Relaxed crystal structures

GdAlO3 (P63/mmc), relaxed in r2SCAN:
{"group": "P6_3/mmc", "cell": {"a": 3.515, "c": 11.382}, "sites": [["Gd", "2a", 0, 0, 0], ["Al", "2c", "1/3", "2/3", 0.25], ["O", "2b", 0, 0, 0.25], ["O", "4f", "1/3", "2/3", 0.0928]]}

GdBS3 (Pna21), relaxed in r2SCAN:
{"group": "Pna2_1", "cell": {"a": 7.261, "b": 6.141, "c": 8.782}, "sites": [["Gd", "4a", 0.3796, 0.0555, 0], ["B", "4a", 0.3575, 0.6012, 0.1686], ["S", "4a", 0.5069, 0.6229, 1.0059], ["S", "4a", 0.2081, 0.3657, 0.1967], ["S", "4a", 0.3256, 0.828, 0.2999]]}

GdAlO3 (Ia-3), relaxed in r2SCAN:
{"group": "Ia-3", "cell": {"a": 12.441}, "sites": [["Gd", "24d", 0.1284, 0, 0.25], ["Gd", "8a", 0, 0, 0], ["Al", "8b", 0.25, 0.25, 0.25], ["Al", "24d", 0.3705, 0, 0.25], ["O", "48e", 0.9659, 0.0626, 0.1647], ["O", "48e", 0.7801, 0.8983, 0.2028]]}

GdSiSe3 (P21/c), relaxed in r2SCAN:
{"group": "P2_1/n", "cell": {"a": 9.598, "b": 7.596, "c": 6.8, "beta": 92.6}, "sites": [["Gd", "4e", 0.2483, 0.3751, 0.9579], ["Si", "4e", 0.0648, 0.3984, 0.4224], ["Se", "4e", 0.2695, 0.5244, 0.3529], ["Se", "4e", 0.9368, 0.3096, 0.1533], ["Se", "4e", 0.0702, 0.177, 0.6485]]}

GdSiS3 (R-3), relaxed in r2SCAN:
{"group": "R-3", "cell": {"a": 6.592, "c": 20.144}, "sites": [["Gd", "6c", 0, 0, 0.3345], ["Si", "6c", 0, 0, 0.0557], ["S", "18f", 0.3162, 0.0022, 0.0826]]}

GdSiO3 (P21/c), relaxed in r2SCAN:
{"group": "P2_1/n", "cell": {"a": 10.152, "b": 5.202, "c": 6.004, "beta": 101.36}, "sites": [["Gd", "4e", 0.1767, 0.4342, 0.9722], ["Si", "4e", 0.0851, 0.4138, 0.4191], ["O", "4e", 0.1922, 0.6208, 0.3454], ["O", "4e", 1.0126, 0.2995, 0.1715], ["O", "4e", 0.1714, 0.2241, 0.613]]}

LaSiO3 (P21/c), no spin, relaxed in r2SCAN:
{"group": "P2_1/n", "cell": {"a": 10.32, "b": 5.648, "c": 6.206, "beta": 101.52}, "sites": [["La", "4e", 0.1847, 0.4442, 0.9754], ["Si", "4e", 0.0851, 0.4249, 0.4212], ["O", "4e", 0.1896, 0.6223, 0.3576], ["O", "4e", 1.0171, 0.318, 0.1797], ["O", "4e", 0.1698, 0.2449, 0.6043]]}
